Relaxed point defects in Al4GeO8 (C2/m)

Each is one defect in a periodic cell, named by the atoms that it adds and removes. Nearby atoms may have rearranged, and its site needn't be the most stable one. Unless it was free, the lattice is the bulk crystal's, which may come from another functional.

One interstitial Fe atom (Al32FeGe8O64, charge +4, atomic moments summing to 3.8 μB), loosely relaxed in r2SCAN:
105
Lattice="5.1891 -5.822 -7.5284 -5.1891 -5.822 7.5284 -6.5399 -5.822 -7.5229" pbc="T T T"
Fe -2.638 -13.102 -12.918
Al -0.222 -10.175 -12.261
O -2.059 -10.222 -11.526
O 0.027 -8.731 -11.003
Al -1.835 -8.722 -10.284
Al -1.793 -11.59 -10.12
O -3.612 -11.628 -9.76
O -3.631 -8.723 -9.764
Al 1.277 -8.729 -9.737
Al -4.549 -13.101 -9.625
Al -4.572 -10.183 -9.627
O -1.387 -7.28 -9.213
O -1.278 -10.114 -9.15
O -5.397 -16.028 -8.059
O -5.413 -13.102 -8.086
O -5.397 -10.175 -8.058
O -5.503 -7.28 -8.06
O 0.731 -8.564 -8.01
Ge -0.768 -7.28 -7.552
Ge -0.571 -10.231 -7.458
O 3.684 -7.281 -7.211
O -1.719 -11.627 -6.919
O -1.702 -8.742 -6.926
Al 1.801 -7.28 -6.903
O -1.702 -5.818 -6.926
O 0.27 -7.28 -5.891
O -5.817 -14.586 -5.839
O -5.817 -11.618 -5.839
O 0.258 -10.144 -5.841
O -6.114 -8.578 -5.792
O -6.112 -5.983 -5.792
Al -2.626 -11.635 -5.401
Al -2.582 -8.749 -5.381
O 2.425 -8.595 -5.423
O 2.426 -5.965 -5.422
Al -2.582 -5.811 -5.382
Al 3.303 -4.386 -5.391
O -3.598 -10.159 -5.26
O -3.54 -7.28 -5.302
O -3.597 -4.401 -5.261
O -3.558 -13.102 -5.239
Al -5.387 -13.102 -4.798
Al -5.411 -10.206 -4.733
Al 0.526 -8.741 -4.68
Al -5.237 -7.28 -4.687
Al 0.526 -5.819 -4.679
O -1.342 -11.614 -4.122
O -1.325 -8.712 -4.104
O -1.325 -5.848 -4.104
O -7.231 -13.101 -4.039
O -7.249 -10.16 -3.998
O -7.236 -7.28 -3.789
O -5.162 -11.651 -3.474
O -5.136 -8.728 -3.478
O 0.779 -7.28 -3.461
O -5.136 -5.833 -3.479
O 0.766 -10.166 -3.447
O 0.766 -4.395 -3.446
Al -7.023 -11.66 -2.755
Al -1.161 -10.182 -2.784
Al -1.161 -4.378 -2.784
Al -1.15 -7.28 -2.732
Al -6.982 -8.791 -2.592
O -2.956 -13.102 -2.394
O -2.982 -10.195 -2.386
O -2.978 -7.28 -2.393
O -2.983 -4.365 -2.387
O -8.821 -11.659 -2.236
Al -3.911 -11.652 -2.209
O -8.801 -8.753 -2.232
Al -9.794 -13.102 -2.104
Al -9.761 -10.199 -2.098
Al -3.892 -8.738 -2.14
Al -3.892 -5.821 -2.141
O -0.791 -11.644 -1.737
O -0.767 -8.743 -1.694
O -0.768 -5.817 -1.695
O -0.791 -2.917 -1.737
O -6.469 -10.268 -1.621
O -6.553 -7.28 -1.598
O -4.458 -11.818 -0.481
O -4.641 -8.745 -0.545
O -4.641 -5.814 -0.546
Ge -0.03 -11.575 -0.106
Ge -0.031 -2.985 -0.106
Ge -0.024 -8.711 -0.005
Ge -0.025 -5.848 -0.005
Ge -5.76 -10.15 0.07
Ge -5.763 -7.28 0.059
O -1.158 -10.188 0.523
O -1.159 -4.373 0.524
O -6.908 -8.755 0.609
O -1.154 -7.28 0.562
O -4.931 -10.238 1.687
O -4.972 -7.28 1.692
Al -7.815 -8.747 2.127
Al -1.887 -4.352 2.138
Al -1.914 -7.28 2.159
O -2.814 -8.761 2.38
O -2.814 -5.8 2.38
Al -4.632 -8.739 2.766
Al -4.632 -5.821 2.766
O -6.531 -8.769 3.406
O -4.464 -7.28 4.087
Al -6.33 -7.28 4.689

One interstitial Fe atom (Al32FeGe8O64, atomic moments summing to 2 μB), loosely relaxed in r2SCAN:
105
Lattice="5.1891 -5.822 -7.5284 -5.1891 -5.822 7.5284 -6.5399 -5.822 -7.5229" pbc="T T T"
Al -0.183 -10.195 -12.312
O -2.042 -10.195 -11.591
O 0.003 -8.722 -10.989
Al -1.822 -11.642 -10.253
Al -1.862 -8.75 -10.307
O -3.688 -8.749 -9.877
O -3.652 -11.641 -9.833
Al -4.612 -10.2 -9.66
Al 1.288 -8.774 -9.749
Al -4.579 -13.101 -9.63
O -1.435 -10.174 -9.188
O -1.637 -7.279 -9.241
O -5.415 -16.015 -8.095
O -5.41 -13.102 -8.079
O -5.415 -10.188 -8.095
O 0.774 -9.124 -8.114
O -5.428 -7.28 -8.105
Fe 1.176 -7.28 -7.622
Ge -0.591 -10.238 -7.528
Ge -0.976 -7.28 -7.549
O -1.778 -11.649 -6.949
O -1.827 -8.79 -6.941
O -1.826 -5.77 -6.94
O -5.75 -14.562 -5.854
O -5.75 -11.641 -5.854
O -5.759 -8.723 -5.854
O -5.759 -5.835 -5.855
O 0.109 -10.192 -5.821
O 0.131 -7.279 -5.742
Al -2.588 -11.648 -5.385
Al 3.258 -4.368 -5.37
Al -2.592 -8.75 -5.338
Al 3.281 -7.279 -5.329
Al -2.592 -5.809 -5.338
O -3.538 -13.102 -5.2
O -3.546 -10.2 -5.205
O 2.329 -8.732 -5.163
O -3.526 -7.28 -5.2
O 2.329 -5.827 -5.164
O -3.545 -4.359 -5.205
Al -5.38 -13.102 -4.786
Al -5.373 -10.186 -4.783
Al -5.365 -7.279 -4.769
Al 0.494 -8.736 -4.73
Al 0.494 -5.822 -4.729
O -7.243 -13.101 -4.099
O -1.351 -11.652 -4.078
O -7.231 -10.186 -4.063
O -1.347 -8.726 -4.057
O -1.347 -5.833 -4.057
O -7.215 -7.279 -4.046
O -5.186 -11.66 -3.461
O -5.163 -8.735 -3.459
O -5.163 -5.823 -3.459
O 0.698 -10.188 -3.437
O 0.714 -7.28 -3.382
O 0.698 -4.371 -3.437
Al -7.051 -11.63 -2.778
Al -1.147 -10.187 -2.756
Al -1.147 -4.372 -2.755
Al -7.011 -8.739 -2.725
Al -1.146 -7.279 -2.729
O -2.961 -10.156 -2.477
O -2.961 -4.402 -2.478
O -2.969 -13.101 -2.391
O -2.976 -7.279 -2.356
O -8.878 -11.632 -2.348
O -8.841 -8.74 -2.305
Al -3.902 -11.607 -2.22
Al -3.911 -8.734 -2.158
Al -3.911 -5.824 -2.159
Al -9.791 -13.102 -2.141
Al -9.801 -10.181 -2.132
O -0.805 -11.647 -1.666
O -6.624 -10.207 -1.659
O -0.799 -8.742 -1.652
O -6.661 -7.279 -1.66
O -0.799 -5.817 -1.652
O -0.805 -2.912 -1.665
O -4.416 -11.256 -0.586
O -4.708 -8.673 -0.588
O -4.708 -5.886 -0.589
Ge -0.01 -11.64 -0.001
Ge -5.781 -10.143 0.001
Ge -0.005 -8.738 0.007
Ge -5.847 -7.28 0.002
Ge -0.004 -5.822 0.007
Ge -0.01 -2.919 -0.001
O -1.134 -10.195 0.59
O -6.967 -8.732 0.58
O -1.132 -7.28 0.578
O -1.134 -4.364 0.59
O -1.177 -1.458 0.581
O -5.08 -10.189 1.708
O -5.057 -7.28 1.679
Al -7.776 -8.733 2.144
Al -1.944 -7.279 2.138
Al -1.931 -4.368 2.158
O -2.872 -8.739 2.338
O -2.872 -5.82 2.338
Al -4.698 -8.731 2.758
Al -4.698 -5.827 2.757
O -6.54 -8.729 3.451
O -4.49 -7.279 4.082
Al -6.33 -7.279 4.764

One interstitial Fe atom (Al32FeGe8O64, charge -2, atomic moments summing to 3.9 μB), loosely relaxed in r2SCAN:
105
Lattice="5.1891 -5.822 -7.5284 -5.1891 -5.822 7.5284 -6.5399 -5.822 -7.5229" pbc="T T T"
Al -0.127 -10.21 -12.308
O -1.984 -10.191 -11.639
O 0.087 -8.748 -11.025
Al -1.807 -11.634 -10.253
Al -1.757 -8.744 -10.322
O -3.621 -8.777 -10.025
O -3.637 -11.639 -9.859
Al -4.556 -13.101 -9.666
Al -4.577 -10.185 -9.701
Al 1.323 -8.769 -9.707
O -1.322 -7.279 -9.317
O -1.454 -10.183 -9.215
O -5.54 -7.28 -8.174
O -5.366 -16.054 -8.12
O -5.336 -13.101 -8.093
O -5.365 -10.149 -8.12
O 0.632 -8.955 -8.145
Fe -0.414 -7.28 -7.565
Ge -6.468 -14.562 -7.53
Ge -6.469 -11.642 -7.529
Ge -0.587 -10.212 -7.547
Ge -2.981 -7.278 -7.492
Ge 5.177 -5.829 -7.53
O -1.752 -11.679 -6.944
O -1.799 -8.969 -6.927
O -1.798 -5.59 -6.926
O -5.656 -14.572 -5.884
O -5.656 -11.631 -5.884
O -5.679 -8.702 -5.868
O -5.679 -5.856 -5.869
O 0.189 -10.22 -5.843
O 0.218 -7.279 -5.773
Al -2.557 -11.61 -5.385
Al -2.603 -8.62 -5.354
Al -2.602 -5.939 -5.352
Al 3.294 -4.358 -5.373
Al 3.257 -7.28 -5.347
O -3.476 -13.101 -5.203
O -3.501 -10.151 -5.163
O 2.364 -8.755 -5.153
O 2.364 -5.804 -5.153
O -3.501 -4.408 -5.162
Al -5.299 -13.102 -4.799
Al -5.316 -10.171 -4.78
Al 0.511 -8.741 -4.781
Al 0.512 -5.818 -4.78
Al -5.377 -7.279 -4.701
O -3.562 -7.279 -4.595
O -7.154 -13.102 -4.143
O -1.323 -11.65 -4.072
O -7.173 -10.189 -4.11
O -1.308 -8.72 -4.061
O -7.216 -7.279 -4.062
O -1.307 -5.839 -4.06
O -5.102 -11.633 -3.496
O 0.72 -10.202 -3.45
O 0.72 -4.356 -3.45
O -5.199 -8.762 -3.405
O 0.747 -7.28 -3.405
O -5.199 -5.796 -3.404
Al -6.947 -11.637 -2.794
Al -1.127 -10.179 -2.774
Al -1.127 -4.38 -2.773
Al -6.995 -8.746 -2.723
Al -1.107 -7.28 -2.734
O -8.811 -11.604 -2.499
O -2.966 -13.101 -2.364
O -2.939 -10.144 -2.415
O -2.939 -4.414 -2.415
O -8.827 -8.742 -2.331
Al -3.867 -11.611 -2.178
Al -9.766 -10.196 -2.173
Al -3.89 -8.71 -2.165
Al -3.891 -5.848 -2.164
Al -9.645 -13.102 -2.081
O -2.894 -7.279 -2.149
O -0.831 -11.624 -1.659
O -6.644 -10.198 -1.687
O -0.714 -8.748 -1.663
O -6.665 -7.279 -1.66
O -0.715 -5.812 -1.662
O -0.83 -2.935 -1.658
O -4.56 -11.426 -0.616
O -4.707 -8.691 -0.599
O -4.709 -5.868 -0.599
Ge -5.777 -10.166 -0.018
Ge -5.839 -7.282 0.01
Ge -0.012 -2.909 -0.001
O -1.077 -10.185 0.593
O -6.944 -8.703 0.586
O -1.051 -7.28 0.571
O -1.077 -4.375 0.594
O -1.142 -1.458 0.613
O -5 -10.161 1.685
O -5.014 -7.279 1.684
Al -7.747 -8.771 2.144
Al -1.879 -7.279 2.125
Al -1.896 -4.379 2.156
O -2.823 -8.723 2.304
O -2.824 -5.836 2.304
Al -4.653 -8.722 2.76
Al -4.652 -5.837 2.76
O -6.512 -8.731 3.456
O -4.434 -7.28 4.115
Al -6.307 -7.28 4.782

One interstitial Fe atom (Al32FeGe8O64, charge -4, atomic moments summing to 2 μB), loosely relaxed in r2SCAN:
105
Lattice="5.1891 -5.822 -7.5284 -5.1891 -5.822 7.5284 -6.5399 -5.822 -7.5229" pbc="T T T"
Al -0.113 -10.177 -12.272
O -2.006 -10.199 -11.619
O 0.001 -8.705 -10.93
Al -1.825 -11.656 -10.318
Al -1.892 -8.771 -10.35
O -3.719 -8.793 -9.977
O -3.648 -11.636 -9.858
Al -4.56 -13.102 -9.657
Al 1.325 -8.685 -9.677
Al -4.648 -10.21 -9.638
O -1.904 -7.281 -9.292
O -1.502 -10.177 -9.188
O -5.397 -15.979 -8.069
O -5.35 -13.102 -8.082
O -5.397 -10.224 -8.069
O 0.713 -9.147 -8.099
O -5.268 -7.278 -8.116
Ge -1.201 -7.28 -7.639
Fe 0.965 -7.279 -7.648
Ge -6.494 -14.565 -7.502
Ge -6.494 -11.638 -7.502
Ge -0.644 -10.217 -7.531
Ge -6.629 -8.629 -7.368
O 2.703 -7.283 -7.423
Ge -6.625 -5.932 -7.369
O -1.801 -11.652 -6.957
O -1.959 -8.825 -6.927
O -1.959 -5.735 -6.927
O -5.652 -14.551 -5.827
O -5.652 -11.652 -5.827
O 0.084 -10.184 -5.828
O -5.414 -8.769 -5.771
Al 3.331 -7.28 -5.791
O -5.414 -5.79 -5.771
O 0.099 -7.279 -5.722
Al -2.533 -11.674 -5.352
Al 3.26 -4.374 -5.388
Al -2.598 -8.772 -5.278
Al -2.599 -5.788 -5.279
O -3.505 -13.102 -5.228
O -3.462 -10.26 -5.064
O 2.368 -8.724 -5.14
O 2.368 -5.835 -5.141
O -3.462 -4.299 -5.064
O -3.429 -7.28 -5.028
Al -5.346 -13.101 -4.768
Al -5.304 -7.28 -4.753
Al -5.302 -10.205 -4.744
Al 0.547 -8.715 -4.746
Al 0.547 -5.844 -4.745
O -7.169 -7.28 -4.164
O -7.231 -13.102 -4.148
O -1.282 -11.647 -4.108
O -7.195 -10.183 -4.09
O -1.332 -8.74 -4.031
O -1.332 -5.818 -4.03
O 0.716 -10.161 -3.464
O 0.716 -4.398 -3.464
O -5.188 -11.676 -3.401
O 0.725 -7.28 -3.382
O -5.143 -8.752 -3.348
O -5.143 -5.806 -3.348
Al -7.081 -11.612 -2.82
Al -7.014 -8.726 -2.789
Al -1.114 -10.192 -2.729
Al -1.116 -7.279 -2.727
Al -1.114 -4.365 -2.729
O -2.905 -13.101 -2.636
O -8.907 -11.589 -2.448
O -2.936 -10.196 -2.398
O -2.936 -4.361 -2.397
O -8.836 -8.746 -2.329
O -2.956 -7.279 -2.266
Al -9.759 -13.102 -2.152
Al -3.864 -11.694 -2.149
Al -9.837 -10.172 -2.11
Al -3.875 -8.76 -2.097
Al -3.875 -5.797 -2.097
O -0.728 -11.637 -1.725
O -6.689 -10.205 -1.658
O -0.745 -8.724 -1.67
O -6.706 -7.28 -1.677
O -0.746 -5.834 -1.67
O -0.728 -2.921 -1.725
O -4.473 -11.233 -0.569
O -4.74 -8.675 -0.567
O -4.741 -5.883 -0.568
Ge -5.832 -10.164 -0.001
Ge -5.87 -7.279 -0.016
O -1.198 -9.932 0.609
O -6.989 -8.73 0.572
O -1.063 -7.279 0.576
O -1.196 -4.625 0.611
O -5.105 -10.196 1.701
O -5.069 -7.28 1.659
Al -1.936 -7.28 2.089
Al -1.929 -4.362 2.142
Al -7.722 -8.707 2.176
O -2.882 -8.727 2.344
O -2.882 -5.832 2.343
Al -4.684 -8.736 2.76
Al -4.684 -5.823 2.759
O -6.471 -8.733 3.421
O -4.45 -7.279 4.044
Al -6.263 -7.279 4.796

One interstitial Fe atom (Al32FeGe8O64, charge -3, atomic moments summing to 4.5 μB), loosely relaxed in r2SCAN:
105
Lattice="5.1891 -5.822 -7.5284 -5.1891 -5.822 7.5284 -6.5399 -5.822 -7.5229" pbc="T T T"
Al -0.136 -10.205 -12.313
O -1.973 -10.192 -11.628
O 0.087 -8.747 -11.029
Al -1.759 -8.74 -10.299
Al -1.799 -11.631 -10.238
O -3.626 -8.785 -10.089
O -3.634 -11.638 -9.83
Al -4.559 -13.101 -9.664
Al -4.572 -10.176 -9.686
Al 1.324 -8.763 -9.713
O -1.361 -7.28 -9.314
O -1.434 -10.185 -9.201
O -5.619 -7.279 -8.182
O -5.397 -16.051 -8.123
O -5.354 -13.101 -8.097
O -5.398 -10.151 -8.123
O 0.661 -8.937 -8.149
Ge -6.489 -14.562 -7.539
Ge -6.489 -11.641 -7.539
Ge -0.525 -10.206 -7.532
Ge -3.312 -7.289 -7.454
Fe -0.532 -7.279 -7.529
Ge 5.137 -5.824 -7.529
O -1.718 -11.681 -6.936
O -1.649 -8.979 -6.862
O -1.649 -5.579 -6.862
O -5.674 -14.569 -5.892
O -5.674 -11.633 -5.892
O -5.73 -8.703 -5.857
O -5.729 -5.855 -5.858
O 0.279 -10.246 -5.835
O 0.287 -7.279 -5.781
Al -2.549 -11.612 -5.396
Al -2.634 -8.636 -5.432
Al -2.633 -5.924 -5.434
Al 3.297 -4.352 -5.351
Al 3.252 -7.279 -5.323
O -3.478 -13.101 -5.224
O -3.516 -10.171 -5.177
O -3.515 -4.389 -5.177
O 2.381 -8.76 -5.106
O 2.382 -5.798 -5.106
Al -5.304 -13.101 -4.8
Al -5.325 -10.176 -4.784
Al 0.512 -8.744 -4.794
Al 0.513 -5.815 -4.794
Al -5.373 -7.279 -4.704
O -3.545 -7.279 -4.616
O -7.134 -13.101 -4.151
O -1.314 -11.65 -4.085
O -7.162 -10.188 -4.099
O -1.317 -8.725 -4.089
O -1.317 -5.833 -4.089
O -7.218 -7.279 -4.04
O -5.103 -11.634 -3.5
O 0.716 -10.202 -3.431
O -5.193 -8.757 -3.412
O 0.74 -7.279 -3.395
O -5.193 -5.801 -3.412
O 0.716 -4.357 -3.431
Al -6.948 -11.641 -2.77
Al -1.131 -10.171 -2.792
Al -1.116 -7.279 -2.769
Al -1.13 -4.387 -2.792
Al -6.988 -8.749 -2.71
O -8.815 -11.597 -2.556
O -2.964 -13.101 -2.401
O -2.944 -10.147 -2.438
O -2.943 -4.412 -2.438
O -8.823 -8.742 -2.302
Al -3.865 -11.618 -2.185
Al -9.76 -10.205 -2.158
Al -3.883 -8.71 -2.182
O -2.893 -7.28 -2.168
Al -3.882 -5.848 -2.181
Al -9.622 -13.102 -2.061
O -0.864 -11.615 -1.663
O -6.623 -10.195 -1.673
O -0.736 -8.741 -1.672
O -6.646 -7.279 -1.651
O -0.737 -5.818 -1.672
O -0.864 -2.944 -1.662
O -4.529 -11.444 -0.621
O -4.677 -8.685 -0.605
O -4.676 -5.873 -0.605
Ge -5.715 -10.175 -0.004
Ge -5.811 -7.279 0.018
Ge -0.053 -2.913 0.001
O -1.105 -10.178 0.597
O -6.907 -8.7 0.592
O -1.064 -7.28 0.561
O -1.106 -4.381 0.597
O -1.185 -1.457 0.62
O -4.909 -10.135 1.692
O -4.984 -7.279 1.69
Al -7.738 -8.768 2.132
Al -1.857 -7.279 2.133
Al -1.892 -4.384 2.178
O -2.804 -8.711 2.312
O -2.804 -5.847 2.313
Al -4.627 -8.715 2.776
Al -4.628 -5.844 2.777
O -6.503 -8.731 3.444
O -4.434 -7.28 4.131
Al -6.308 -7.279 4.778

One interstitial Fe atom (Al32FeGe8O64, charge -1, atomic moments summing to 3.1 μB), loosely relaxed in r2SCAN:
105
Lattice="5.1891 -5.822 -7.5284 -5.1891 -5.822 7.5284 -6.5399 -5.822 -7.5229" pbc="T T T"
Al -0.138 -10.197 -12.305
O -1.998 -10.205 -11.629
O 0.042 -8.731 -10.992
Al -1.785 -8.77 -10.363
Al -1.797 -11.653 -10.268
O -3.628 -11.644 -9.858
O -3.635 -8.743 -9.931
Al -4.572 -10.196 -9.68
Al 1.288 -8.711 -9.662
Al -4.553 -13.102 -9.65
O -1.456 -7.279 -9.316
O -1.454 -10.193 -9.216
O -5.47 -7.279 -8.155
O -5.369 -16.026 -8.109
O -5.359 -13.101 -8.086
O -5.369 -10.177 -8.109
O 0.628 -9.063 -8.104
Ge -2.564 -7.28 -7.768
Fe -0.065 -7.278 -7.688
Ge -6.488 -14.56 -7.518
Ge -6.488 -11.643 -7.517
Ge -0.635 -10.234 -7.518
Ge -6.525 -8.733 -7.522
Ge -6.524 -5.825 -7.521
O -1.772 -11.689 -6.94
O -1.893 -8.991 -6.887
O -1.892 -5.569 -6.888
O -5.687 -14.565 -5.865
O -5.688 -11.637 -5.865
O -5.675 -8.724 -5.872
O -5.675 -5.834 -5.872
O 0.138 -10.208 -5.817
O 0.19 -7.28 -5.749
Al -2.557 -11.652 -5.365
Al 3.278 -7.279 -5.356
Al 3.284 -4.368 -5.384
Al -2.544 -8.785 -5.279
Al -2.544 -5.774 -5.28
O -3.507 -13.102 -5.19
O 2.362 -8.743 -5.161
O -3.453 -7.279 -5.154
O 2.362 -5.816 -5.161
O -3.517 -10.219 -5.112
O -3.516 -4.34 -5.112
Al -5.327 -13.101 -4.787
Al -5.327 -10.184 -4.777
Al 0.523 -8.73 -4.765
Al -5.326 -7.279 -4.771
Al 0.523 -5.829 -4.765
O -7.197 -13.101 -4.138
O -1.314 -11.651 -4.07
O -7.187 -10.176 -4.101
O -7.191 -7.279 -4.074
O -1.312 -8.737 -4.016
O -1.312 -5.822 -4.016
O -5.147 -11.65 -3.464
O -5.132 -8.726 -3.456
O -5.132 -5.833 -3.456
O 0.729 -10.2 -3.434
O 0.734 -7.28 -3.378
O 0.729 -4.36 -3.434
Al -6.974 -11.611 -2.835
Al -1.132 -10.194 -2.737
Al -6.986 -8.728 -2.74
Al -1.109 -7.279 -2.712
Al -1.132 -4.364 -2.737
O -2.916 -13.101 -2.4
O -8.824 -11.638 -2.402
O -2.951 -10.191 -2.391
O -2.951 -4.368 -2.391
O -8.817 -8.737 -2.33
O -2.953 -7.279 -2.33
Al -9.765 -13.102 -2.151
Al -9.761 -10.186 -2.152
Al -3.901 -11.67 -2.134
Al -3.892 -8.747 -2.138
Al -3.891 -5.812 -2.139
O -0.782 -11.639 -1.658
O -6.643 -10.188 -1.687
O -6.643 -7.28 -1.671
O -0.782 -2.919 -1.659
O -0.763 -8.744 -1.637
O -0.763 -5.815 -1.636
O -4.56 -11.317 -0.575
O -4.709 -8.68 -0.584
O -4.71 -5.878 -0.584
Ge -5.824 -10.146 0.01
Ge -5.831 -7.279 0.006
O -1.083 -10.193 0.592
O -6.961 -8.693 0.589
O -1.08 -7.28 0.575
O -1.083 -4.365 0.592
O -1.109 -1.457 0.607
O -5.051 -10.173 1.711
O -5.021 -7.28 1.682
Al -1.912 -7.279 2.119
Al -1.905 -4.369 2.144
Al -7.747 -8.729 2.164
O -2.837 -8.736 2.326
O -2.837 -5.823 2.326
Al -4.672 -8.734 2.757
Al -4.672 -5.826 2.756
O -6.504 -8.73 3.459
O -4.459 -7.28 4.08
Al -6.307 -7.279 4.776

One interstitial Fe atom (Al32FeGe8O64, charge +1, atomic moments summing to 2.9 μB), relaxed in r2SCAN:
105
Lattice="5.1891 -5.822 -7.5284 -5.1891 -5.822 7.5284 -6.5399 -5.822 -7.5229" pbc="T T T"
Al -0.196 -10.191 -12.311
O -2.042 -10.193 -11.585
O 0.004 -8.727 -11.004
Al -1.854 -8.738 -10.294
Al -1.824 -11.641 -10.248
O -3.661 -11.647 -9.851
O -3.675 -8.737 -9.858
Al -4.605 -13.102 -9.669
Al -4.609 -10.194 -9.677
Al 1.24 -8.747 -9.732
O -1.447 -10.174 -9.187
O -1.503 -7.28 -9.211
O -5.413 -16.011 -8.108
O -5.422 -13.101 -8.111
O -5.414 -10.192 -8.108
O 0.462 -8.703 -8.131
O -5.422 -7.28 -8.1
Ge -6.53 -17.452 -7.532
Ge -0.663 -10.205 -7.521
Ge -6.531 -8.751 -7.531
Ge -0.799 -7.28 -7.542
Fe 1.953 -7.279 -7.353
O -1.788 -11.641 -6.938
O -1.812 -8.739 -6.935
O -1.812 -5.821 -6.935
O -5.762 -14.561 -5.864
O -5.763 -11.642 -5.864
O 0.142 -10.177 -5.867
O 0.185 -7.279 -5.921
O -5.776 -8.724 -5.849
O -5.775 -5.836 -5.849
Al -2.608 -11.647 -5.378
Al -2.618 -8.74 -5.36
Al -2.619 -5.82 -5.36
Al 3.274 -4.361 -5.374
Al 3.314 -7.279 -5.28
O -3.548 -13.102 -5.19
O -3.555 -10.194 -5.196
O 2.341 -8.736 -5.168
O -3.551 -7.28 -5.197
O 2.34 -5.823 -5.168
O -3.555 -4.365 -5.196
Al -5.388 -13.101 -4.797
Al -5.385 -10.19 -4.783
Al 0.495 -8.74 -4.764
Al -5.368 -7.28 -4.762
Al 0.494 -5.818 -4.764
O -7.243 -13.101 -4.075
O -1.366 -11.643 -4.076
O -7.231 -10.189 -4.056
O -1.356 -8.723 -4.088
O -1.357 -5.835 -4.088
O -7.199 -7.279 -4.015
O -5.185 -11.655 -3.475
O 0.693 -10.19 -3.458
O -5.162 -8.741 -3.455
O 0.706 -7.279 -3.472
O -5.162 -5.818 -3.455
O 0.692 -4.369 -3.458
Al -7.043 -11.643 -2.765
Al -1.16 -10.195 -2.751
Al -1.165 -7.279 -2.752
Al -1.16 -4.364 -2.75
Al -7.013 -8.74 -2.72
O -2.993 -10.189 -2.355
O -2.994 -4.369 -2.355
O -2.994 -13.101 -2.327
O -8.864 -11.644 -2.329
O -8.849 -8.734 -2.324
O -2.992 -7.279 -2.349
Al -3.948 -11.632 -2.203
Al -3.928 -8.733 -2.151
Al -3.928 -5.825 -2.151
Al -9.802 -13.102 -2.146
Al -9.798 -10.186 -2.148
O -0.798 -11.652 -1.669
O -6.637 -10.207 -1.659
O -0.794 -8.736 -1.681
O -0.794 -5.822 -1.681
O -0.799 -2.907 -1.668
O -6.639 -7.28 -1.647
O -4.728 -11.678 -0.603
O -4.721 -8.738 -0.576
O -4.72 -5.821 -0.576
Ge -5.852 -10.176 0.007
Ge -0.01 -8.732 -0.009
Ge -5.846 -7.28 0.012
Ge -0.012 -5.827 -0.009
O -1.135 -10.192 0.573
O -6.977 -8.74 0.59
O -1.139 -7.28 0.569
O -1.137 -4.367 0.573
O -1.17 -1.458 0.592
O -5.048 -10.203 1.661
O -5.058 -7.279 1.673
Al -1.935 -7.28 2.141
Al -7.797 -8.734 2.15
Al -1.915 -4.376 2.154
O -2.865 -8.738 2.34
O -2.865 -5.821 2.34
Al -4.691 -8.737 2.748
Al -4.69 -5.821 2.747
O -6.556 -8.738 3.453
O -4.497 -7.279 4.071
Al -6.336 -7.279 4.765

One interstitial Fe atom (Al32FeGe8O64, charge +3, atomic moments summing to 4.8 μB), loosely relaxed in r2SCAN:
105
Lattice="5.1891 -5.822 -7.5284 -5.1891 -5.822 7.5284 -6.5399 -5.822 -7.5229" pbc="T T T"
Al -0.217 -10.197 -12.323
O -2.065 -10.205 -11.569
O -0.006 -8.724 -11.025
Al -1.865 -8.737 -10.312
Al -1.801 -11.634 -10.214
O -3.643 -11.643 -9.849
Al 1.224 -8.767 -9.779
O -3.663 -8.729 -9.813
Al -4.591 -13.101 -9.659
Al -4.595 -10.193 -9.662
O -1.372 -10.141 -9.175
O -1.449 -7.28 -9.23
O -5.413 -16.008 -8.1
O -5.424 -13.101 -8.112
O -5.414 -10.194 -8.1
O 0.586 -8.646 -8.091
O -5.481 -7.28 -8.077
Ge -0.869 -7.279 -7.552
Ge -0.658 -10.243 -7.489
Fe 1.853 -7.28 -7.303
O -1.784 -11.644 -6.929
O -1.784 -8.744 -6.932
O -1.784 -5.815 -6.931
O 0.262 -7.279 -5.988
O -5.795 -14.568 -5.869
O -5.795 -11.635 -5.869
O 0.162 -10.169 -5.861
O -5.889 -8.694 -5.837
O -5.888 -5.865 -5.838
Al -2.625 -11.645 -5.38
Al -2.63 -8.742 -5.361
Al -2.63 -5.817 -5.361
Al 3.276 -4.362 -5.391
O 2.345 -8.677 -5.295
O 2.345 -5.881 -5.294
O -3.559 -13.102 -5.165
O -3.578 -10.187 -5.222
O -3.568 -7.28 -5.24
Al 3.424 -7.279 -5.22
O -3.578 -4.373 -5.222
Al -5.41 -13.102 -4.819
Al -5.406 -10.184 -4.794
Al 0.503 -8.754 -4.732
Al -5.359 -7.279 -4.744
Al 0.503 -5.804 -4.732
O -7.257 -13.101 -4.069
O -1.383 -11.643 -4.067
O -1.344 -8.708 -4.114
O -1.344 -5.851 -4.114
O -7.254 -10.176 -4.041
O -7.172 -7.279 -3.944
O -5.194 -11.657 -3.496
O 0.715 -10.186 -3.461
O -5.154 -8.746 -3.465
O 0.737 -7.279 -3.501
O -5.154 -5.812 -3.465
O 0.715 -4.372 -3.461
Al -7.054 -11.644 -2.784
Al -1.164 -10.192 -2.758
Al -1.17 -7.279 -2.755
Al -1.164 -4.367 -2.758
Al -6.99 -8.747 -2.685
O -2.995 -10.189 -2.369
O -2.992 -7.279 -2.368
O -2.995 -4.371 -2.37
O -8.852 -11.652 -2.284
O -8.833 -8.737 -2.321
O -3.001 -13.102 -2.169
Al -3.965 -11.615 -2.25
Al -9.809 -13.102 -2.117
Al -9.784 -10.188 -2.134
Al -3.924 -8.73 -2.149
Al -3.924 -5.829 -2.148
O -0.813 -11.649 -1.674
O -0.787 -8.736 -1.702
O -0.787 -5.823 -1.702
O -0.813 -2.91 -1.673
O -6.561 -10.24 -1.647
O -6.607 -7.279 -1.62
O -4.606 -11.735 -0.562
O -4.697 -8.743 -0.56
O -4.698 -5.816 -0.56
Ge 0.001 -11.595 -0.035
Ge -5.846 -10.137 0.039
Ge -0.024 -8.72 -0.022
Ge -5.824 -7.281 0.031
Ge -0.025 -5.839 -0.022
Ge 0 -2.964 -0.033
O -1.161 -10.186 0.544
O -1.162 -4.373 0.544
O -1.37 -1.458 0.542
O -6.975 -8.738 0.599
O -1.156 -7.28 0.553
O -5.028 -10.212 1.667
O -5.049 -7.279 1.687
Al -7.814 -8.736 2.149
Al -1.944 -7.279 2.133
Al -1.914 -4.374 2.138
O -2.863 -8.746 2.349
O -2.863 -5.813 2.349
Al -4.678 -8.733 2.759
Al -4.678 -5.826 2.759
O -6.572 -8.738 3.461
O -4.49 -7.279 4.085
Al -6.319 -7.28 4.758
